Relaxed structures from a DFT study of N2 adsorbed on fluorinated monoclinic ZrO2(-111), with 18.0 F per nm²

They can include metastable forms and reference structures, such as a clean host or a free molecule. Learned potentials proposed many of the starting structures, and made any amorphous part.

A slab (F48N2O48Zr36), relaxed in r2SCAN+rVV10 with the first 48 atoms held:
134
Lattice="11.9703 0 0 -4.9808 11.1149 0 0 0 28" pbc="T T F"
F 9.416 1.998 5.005
F 3.769 5.708 5.004
F -1.879 9.416 5
F 6.556 1.361 5.582
F 0.907 5.067 5.582
F 7.224 8.771 5.582
F 2.499 2.95 5.812
F 8.819 6.657 5.812
F 3.168 10.36 5.813
F -0.054 2.424 5.918
F 6.268 6.127 5.92
F 0.618 9.832 5.919
F 1.662 0.015 6.116
F 7.983 3.722 6.116
F 2.332 7.427 6.116
F 10.669 0.321 6.457
F 5.018 4.027 6.457
F -0.633 7.733 6.457
Zr 9.733 2.516 6.792
Zr 4.082 6.221 6.792
Zr -1.568 9.925 6.79
O 4.276 0.652 6.855
O -1.375 4.358 6.854
O 4.945 8.062 6.856
Zr 6.382 0.217 7.083
Zr 0.731 3.923 7.081
Zr 7.05 7.628 7.082
Zr 3.832 2.529 7.253
Zr -1.818 6.235 7.253
Zr 4.502 9.94 7.253
F 8.421 0.907 7.529
F 2.77 4.612 7.528
F -2.88 8.319 7.529
Zr 0.495 0.382 7.725
Zr 6.815 4.087 7.724
Zr 1.165 7.793 7.724
F 1.828 2.098 7.913
F 8.149 5.802 7.914
F 2.499 9.507 7.915
O 5.924 2.207 7.965
O 0.273 5.912 7.965
O 6.593 9.617 7.966
O -0.662 2.122 8.224
O 5.658 5.827 8.225
O 0.008 9.533 8.225
O 8.57 3.279 8.473
O 2.92 6.984 8.473
O -2.73 10.69 8.473
O 3.852 2.963 9.197
O -1.799 6.673 9.196
O 4.522 10.374 9.207
O 6.661 0.243 9.522
O 1.004 3.945 9.508
O 7.322 7.656 9.515
O 0.222 0.288 9.841
O 6.544 3.991 9.839
O 0.894 7.7 9.839
Zr 5.557 2.02 10.127
Zr -0.093 5.724 10.123
Zr 6.224 9.432 10.137
O 4.252 0.462 10.309
Zr -0.284 2.363 10.335
O -1.401 4.167 10.301
Zr 6.036 6.068 10.335
O 4.921 7.873 10.32
Zr 0.388 9.774 10.338
Zr 8.608 3.542 10.54
Zr 2.955 7.242 10.543
Zr -2.693 10.951 10.544
O 9.721 1.736 10.566
O 4.069 5.441 10.558
O -1.578 9.147 10.566
Zr 2.769 3.884 10.745
Zr -2.879 7.588 10.746
Zr 8.426 0.174 10.766
O 1.779 1.909 11.031
O 8.096 5.614 11.028
O 2.454 9.314 11.037
O 7.323 1.956 11.38
O 1.666 5.662 11.362
O -3.977 9.37 11.37
O 4.476 2.939 11.677
O -1.174 6.634 11.678
O 5.144 10.344 11.714
O -0.249 2.639 12.4
O 6.06 6.313 12.404
O 0.424 10.038 12.403
O 8.988 3.799 12.649
O 2.662 0.086 12.66
O 3.323 7.468 12.657
O 2.4 3.699 12.898
O -3.248 7.392 12.893
O 3.069 11.095 12.922
F 0.175 0.117 12.953
F 6.5 3.803 12.966
F 0.843 7.509 12.966
Zr 1.511 1.824 13.14
Zr 7.829 5.525 13.143
Zr 2.179 9.221 13.142
F 5.539 1.29 13.347
F 6.237 8.669 13.347
F -0.097 4.987 13.357
Zr 4.488 3.369 13.625
Zr -1.159 7.065 13.624
Zr 5.179 10.773 13.667
Zr 7.593 1.978 13.767
Zr 1.948 5.686 13.794
Zr -3.688 9.382 13.788
O 9.7 1.547 13.975
O 4.049 5.247 14.025
O -1.577 8.95 13.985
Zr -1.415 3.39 14.088
Zr 4.91 7.087 14.096
Zr -0.737 10.799 14.106
F 3.291 1.881 14.43
F -2.351 5.573 14.431
F 3.986 9.243 14.393
F 0.333 2.159 14.752
F 6.666 5.888 14.758
F 1.021 9.589 14.759
F 8.392 3.449 14.96
F 2.741 7.167 14.978
F 6.631 10.302 15.024
F -2.854 10.847 14.983
F 5.815 2.966 15.067
F 0.184 6.648 15.065
F 7.358 0.855 15.276
F 1.77 4.524 15.285
F 8.161 8.199 15.275
F 4.583 0.208 15.887
F -1.102 3.868 15.888
F 5.244 7.624 15.88
N 4.569 11.035 16.503
N 4.476 11.081 17.589

A slab (F48N2O48Zr36), relaxed in r2SCAN+rVV10 with the first 48 atoms held:
134
Lattice="11.9703 0 0 -4.9808 11.1149 0 0 0 28" pbc="T T F"
F 9.416 1.998 5.005
F 3.769 5.708 5.004
F -1.879 9.416 5
F 6.556 1.361 5.582
F 0.907 5.067 5.582
F 7.224 8.771 5.582
F 2.499 2.95 5.812
F 8.819 6.657 5.812
F 3.168 10.36 5.813
F -0.054 2.424 5.918
F 6.268 6.127 5.92
F 0.618 9.832 5.919
F 1.662 0.015 6.116
F 7.983 3.722 6.116
F 2.332 7.427 6.116
F 10.669 0.321 6.457
F 5.018 4.027 6.457
F -0.633 7.733 6.457
Zr 9.733 2.516 6.792
Zr 4.082 6.221 6.792
Zr -1.568 9.925 6.79
O 4.276 0.652 6.855
O -1.375 4.358 6.854
O 4.945 8.062 6.856
Zr 6.382 0.217 7.083
Zr 0.731 3.923 7.081
Zr 7.05 7.628 7.082
Zr 3.832 2.529 7.253
Zr -1.818 6.235 7.253
Zr 4.502 9.94 7.253
F 8.421 0.907 7.529
F 2.77 4.612 7.528
F -2.88 8.319 7.529
Zr 0.495 0.382 7.725
Zr 6.815 4.087 7.724
Zr 1.165 7.793 7.724
F 1.828 2.098 7.913
F 8.149 5.802 7.914
F 2.499 9.507 7.915
O 5.924 2.207 7.965
O 0.273 5.912 7.965
O 6.593 9.617 7.966
O -0.662 2.122 8.224
O 5.658 5.827 8.225
O 0.008 9.533 8.225
O 8.57 3.279 8.473
O 2.92 6.984 8.473
O -2.73 10.69 8.473
O 3.852 2.963 9.197
O -1.799 6.673 9.196
O 4.522 10.374 9.207
O 6.661 0.243 9.522
O 1.004 3.945 9.508
O 7.322 7.656 9.515
O 0.222 0.288 9.841
O 6.544 3.991 9.839
O 0.894 7.7 9.839
Zr 5.557 2.02 10.127
Zr -0.093 5.724 10.123
Zr 6.224 9.432 10.137
O 4.252 0.462 10.31
Zr -0.284 2.363 10.335
O -1.401 4.167 10.301
Zr 6.036 6.068 10.335
O 4.921 7.872 10.32
Zr 0.388 9.774 10.338
Zr 8.608 3.542 10.54
Zr 2.955 7.242 10.543
Zr -2.693 10.951 10.544
O 9.721 1.736 10.566
O 4.07 5.44 10.558
O -1.578 9.147 10.566
Zr 2.769 3.884 10.745
Zr -2.879 7.588 10.746
Zr 8.426 0.174 10.766
O 1.779 1.909 11.031
O 8.096 5.614 11.028
O 2.454 9.314 11.037
O 7.323 1.956 11.38
O 1.666 5.661 11.362
O -3.977 9.37 11.37
O 4.476 2.939 11.677
O -1.174 6.634 11.678
O 5.145 10.344 11.714
O -0.249 2.638 12.4
O 6.06 6.313 12.404
O 0.424 10.038 12.403
O 8.988 3.799 12.65
O 2.662 0.086 12.66
O 3.323 7.467 12.657
O 2.4 3.699 12.898
O -3.248 7.392 12.893
O 3.069 11.095 12.923
F 0.175 0.117 12.953
F 6.5 3.803 12.966
F 0.843 7.509 12.966
Zr 1.511 1.824 13.14
Zr 7.829 5.525 13.143
Zr 2.179 9.221 13.142
F 5.539 1.29 13.347
F 6.238 8.669 13.348
F -0.097 4.987 13.357
Zr 4.488 3.368 13.625
Zr -1.159 7.065 13.624
Zr 5.179 10.773 13.667
Zr 7.593 1.978 13.767
Zr 1.948 5.686 13.794
Zr -3.688 9.382 13.788
O 9.7 1.547 13.976
O 4.049 5.247 14.026
O -1.577 8.95 13.985
Zr -1.415 3.39 14.089
Zr 4.909 7.086 14.096
Zr -0.737 10.799 14.106
F 3.291 1.881 14.43
F -2.351 5.572 14.431
F 3.986 9.242 14.392
F 0.333 2.16 14.752
F 6.666 5.888 14.758
F 1.022 9.589 14.759
F 8.392 3.449 14.96
F 2.741 7.166 14.978
F 6.632 10.302 15.024
F -2.853 10.847 14.984
F 5.815 2.966 15.067
F 0.184 6.648 15.065
F 7.358 0.855 15.276
F 1.771 4.524 15.285
F 8.162 8.199 15.275
F 4.584 0.208 15.888
F -1.102 3.868 15.889
F 5.245 7.625 15.879
N 4.564 11.022 16.497
N 4.464 11.054 17.584

A slab (F48N2O48Zr36), relaxed in r2SCAN+rVV10 with the first 48 atoms held:
134
Lattice="11.9703 0 0 -4.9808 11.1149 0 0 0 28" pbc="T T F"
F 9.416 1.998 5.005
F 3.769 5.708 5.004
F -1.879 9.416 5
F 6.556 1.361 5.582
F 0.907 5.067 5.582
F 7.224 8.771 5.582
F 2.499 2.95 5.812
F 8.819 6.657 5.812
F 3.168 10.36 5.813
F -0.054 2.424 5.918
F 6.268 6.127 5.92
F 0.618 9.832 5.919
F 1.662 0.015 6.116
F 7.983 3.722 6.116
F 2.332 7.427 6.116
F 10.669 0.321 6.457
F 5.018 4.027 6.457
F -0.633 7.733 6.457
Zr 9.733 2.516 6.792
Zr 4.082 6.221 6.792
Zr -1.568 9.925 6.79
O 4.276 0.652 6.855
O -1.375 4.358 6.854
O 4.945 8.062 6.856
Zr 6.382 0.217 7.083
Zr 0.731 3.923 7.081
Zr 7.05 7.628 7.082
Zr 3.832 2.529 7.253
Zr -1.818 6.235 7.253
Zr 4.502 9.94 7.253
F 8.421 0.907 7.529
F 2.77 4.612 7.528
F -2.88 8.319 7.529
Zr 0.495 0.382 7.725
Zr 6.815 4.087 7.724
Zr 1.165 7.793 7.724
F 1.828 2.098 7.913
F 8.149 5.802 7.914
F 2.499 9.507 7.915
O 5.924 2.207 7.965
O 0.273 5.912 7.965
O 6.593 9.617 7.966
O -0.662 2.122 8.224
O 5.658 5.827 8.225
O 0.008 9.533 8.225
O 8.57 3.279 8.473
O 2.92 6.984 8.473
O -2.73 10.69 8.473
O 3.852 2.964 9.207
O -1.798 6.668 9.197
O 4.521 10.377 9.197
O 6.653 0.246 9.515
O 1.011 3.948 9.522
O 7.324 7.65 9.509
O 0.224 0.29 9.839
O 6.542 3.993 9.841
O 0.894 7.696 9.839
Zr 5.555 2.023 10.136
Zr -0.093 5.725 10.127
Zr 6.227 9.429 10.124
O 4.252 0.463 10.32
Zr -0.282 2.364 10.338
O -1.399 4.167 10.308
Zr 6.036 6.067 10.335
O 4.919 7.871 10.302
Zr 0.385 9.773 10.335
Zr 8.607 3.541 10.544
Zr 2.958 7.247 10.54
Zr -2.695 10.947 10.543
O 9.723 1.738 10.566
O 4.071 5.441 10.567
O -1.581 9.146 10.558
Zr 8.422 0.178 10.747
Zr -2.881 7.588 10.746
Zr 2.776 3.879 10.765
O 1.784 1.904 11.037
O 8.099 5.614 11.031
O 2.445 9.319 11.029
O 7.324 1.96 11.37
O 1.673 5.661 11.38
O -3.984 9.366 11.362
O 4.475 2.933 11.714
O -1.174 6.644 11.677
O 5.146 10.339 11.679
O -0.246 2.628 12.403
O 6.071 6.343 12.401
O 0.409 10.018 12.404
O 2.654 0.058 12.657
O 8.983 3.792 12.659
O 3.337 7.503 12.65
O 2.4 3.685 12.922
O -3.25 7.404 12.899
O 3.072 11.097 12.894
F 0.174 0.099 12.967
F 6.495 3.821 12.953
F 0.849 7.508 12.967
Zr 1.51 1.811 13.142
Zr 7.831 5.529 13.141
Zr 2.179 9.23 13.143
F 5.568 1.258 13.348
F -0.111 4.995 13.347
F 6.223 8.692 13.357
Zr -1.162 7.073 13.625
Zr 5.161 10.77 13.624
Zr 4.51 3.363 13.666
Zr 7.612 1.972 13.789
Zr 1.943 5.682 13.767
Zr -3.702 9.39 13.794
O 9.723 1.54 13.986
O 4.051 5.251 13.975
O -1.602 8.952 14.026
Zr -1.407 3.389 14.106
Zr 4.905 7.095 14.089
Zr -0.741 10.791 14.096
F 3.316 1.833 14.394
F -2.359 5.586 14.431
F 3.969 9.277 14.431
F 0.352 2.179 14.759
F 6.652 5.864 14.753
F 1.015 9.593 14.758
F 5.961 2.891 15.024
F 8.446 3.438 14.982
F 2.742 7.153 14.961
F -2.909 10.871 14.978
F 0.164 6.671 15.068
F 6.504 10.353 15.066
F 7.492 0.789 15.276
F 1.706 4.559 15.275
F 8.09 8.228 15.285
F 4.575 0.215 15.88
F -1.068 3.912 15.887
F 5.218 7.573 15.889
N 3.898 3.618 16.501
N 3.8 3.656 17.587
